Relaxed crystal structures

Hf4PdAg (P4/mmm), relaxed in PBEsol:
{"group": "P4/mmm", "cell": {"a": 3.21, "c": 11.288}, "sites": [["Hf", "2g", 0, 0, 0.3305], ["Hf", "2h", 0.5, 0.5, 0.1532], ["Pd", "1a", 0, 0, 0], ["Ag", "1d", 0.5, 0.5, 0.5]]}

Hf3Pd4Ge2As2 (Immm), relaxed in r2SCAN:
{"group": "Immm", "cell": {"a": 13.368, "b": 7.231, "c": 3.867}, "sites": [["Hf", "2d", 0.5, 0, 0.5], ["Hf", "4e", 0.1153, 0, 0], ["Pd", "8n", 0.3226, 0.2042, 0], ["Ge", "4f", 0.2193, 0.5, 0], ["As", "4h", 0, 0.2163, 0.5]]}
